Relaxed structures: Fm-3m Al(100) on Fm-3m Th(100)

8 cells of Al(100) on 5 of Th(100), with [010] along [01-3]; the film is strained by −0.2% and −0.2% in the plane and +0.3% along its normal. The learned potential PET-MAD placed the film on the substrate, for up to three pairs of terminations. DFT then relaxed up to 6 Å on each side of the interface, with the rest of the substrate held and the rest of the film rigid, and the same atoms of each slab alone.

The interface (Al48Th25), relaxed in r2SCAN+rVV10:
73
Lattice="3.551 7.102 0 -7.102 3.551 0 0 0 35.84" pbc="T T F"
Th 0.003 0.007 6.742
Th -3.548 3.558 6.742
Th 0.003 3.558 6.742
Th -3.548 7.109 6.742
Th 0.003 7.109 6.742
Th -1.775 1.78 9.059
Th -5.326 5.331 9.059
Th -1.775 5.331 9.059
Th 1.776 5.331 9.059
Th -1.775 8.882 9.059
Th 0 0 11.41
Th -3.551 3.551 11.41
Th 0 3.551 11.41
Th -3.551 7.102 11.41
Th 0 7.102 11.41
Th -1.773 1.777 13.881
Th 1.814 5.295 13.944
Th -5.29 5.365 13.944
Th -1.809 5.364 13.943
Th -1.808 8.843 13.943
Th 0.159 0.352 16.514
Th -3.702 3.207 16.511
Th -0.345 3.71 16.513
Th 0.352 6.951 16.514
Th -3.55 7.101 16.631
Al -1.771 1.783 18.912
Al 1.021 2.612 19.08
Al -2.6 4.576 19.078
Al 2.61 6.094 19.082
Al -1.012 8.055 19.08
Al -5.32 3.559 19.226
Al 0.006 5.333 19.227
Al -3.546 7.11 19.562
Al -0.041 0.887 21.084
Al -3.498 2.679 21.084
Al -0.874 3.511 21.084
Al 0.885 7.157 21.084
Al 1.73 4.468 21.249
Al -4.454 5.283 21.249
Al -1.719 6.2 21.248
Al -2.635 8.936 21.249
Al -1.769 1.783 23.141
Al 0.882 2.655 23.175
Al -5.32 3.559 23.199
Al -2.641 4.434 23.175
Al 0.006 5.334 23.199
Al 2.654 6.235 23.175
Al -3.544 7.11 23.208
Al -0.869 8.014 23.175
Al 0.007 0.896 25.252
Al -3.544 2.671 25.252
Al -0.881 3.559 25.252
Al 1.782 4.447 25.252
Al -4.432 5.335 25.252
Al -1.768 6.222 25.252
Al 0.895 7.11 25.252
Al -2.656 8.886 25.252
Al -1.772 1.782 27.269
Al 0.892 2.67 27.269
Al -5.323 3.558 27.269
Al -2.66 4.446 27.269
Al 0.004 5.333 27.269
Al 2.667 6.221 27.269
Al -3.547 7.109 27.269
Al -0.884 7.997 27.269
Al 0.004 0.894 29.301
Al -3.547 2.669 29.301
Al -0.884 3.557 29.301
Al 1.78 4.445 29.301
Al -4.434 5.333 29.301
Al -1.771 6.22 29.301
Al 0.892 7.108 29.301
Al -2.659 8.884 29.301

The strained slab of Fm-3m Al(100) alone (Al48), relaxed in r2SCAN+rVV10:
48
Lattice="3.551 7.102 0 -7.102 3.551 0 0 0 24" pbc="T T F"
Al -1.763 1.788 6.908
Al 0.9 2.676 6.908
Al -5.314 3.564 6.908
Al -2.651 4.451 6.908
Al 0.012 5.339 6.908
Al 2.675 6.227 6.908
Al -3.539 7.115 6.908
Al -0.876 8.002 6.908
Al 0.012 0.9 8.918
Al -3.539 2.676 8.918
Al -0.876 3.564 8.918
Al 1.787 4.452 8.919
Al -4.427 5.339 8.919
Al -1.763 6.227 8.919
Al 0.9 7.115 8.918
Al -2.651 8.89 8.919
Al -1.763 1.788 10.933
Al 0.9 2.676 10.933
Al -5.314 3.564 10.933
Al -2.651 4.451 10.933
Al 0.012 5.339 10.933
Al 2.675 6.227 10.933
Al -3.539 7.115 10.933
Al -0.876 8.002 10.933
Al 0.012 0.9 13.011
Al -3.539 2.676 13.011
Al -0.876 3.564 13.011
Al 1.788 4.451 13.011
Al -4.427 5.339 13.011
Al -1.763 6.227 13.011
Al 0.9 7.115 13.011
Al -2.651 8.89 13.011
Al -1.767 1.787 15.027
Al 0.897 2.675 15.027
Al -5.317 3.562 15.027
Al -2.654 4.45 15.027
Al 0.009 5.338 15.027
Al 2.672 6.226 15.027
Al -3.542 7.113 15.027
Al -0.879 8.001 15.027
Al 0.009 0.898 17.059
Al -3.542 2.674 17.059
Al -0.878 3.562 17.059
Al 1.785 4.449 17.059
Al -4.429 5.337 17.059
Al -1.766 6.225 17.059
Al 0.897 7.113 17.059
Al -2.654 8.888 17.059
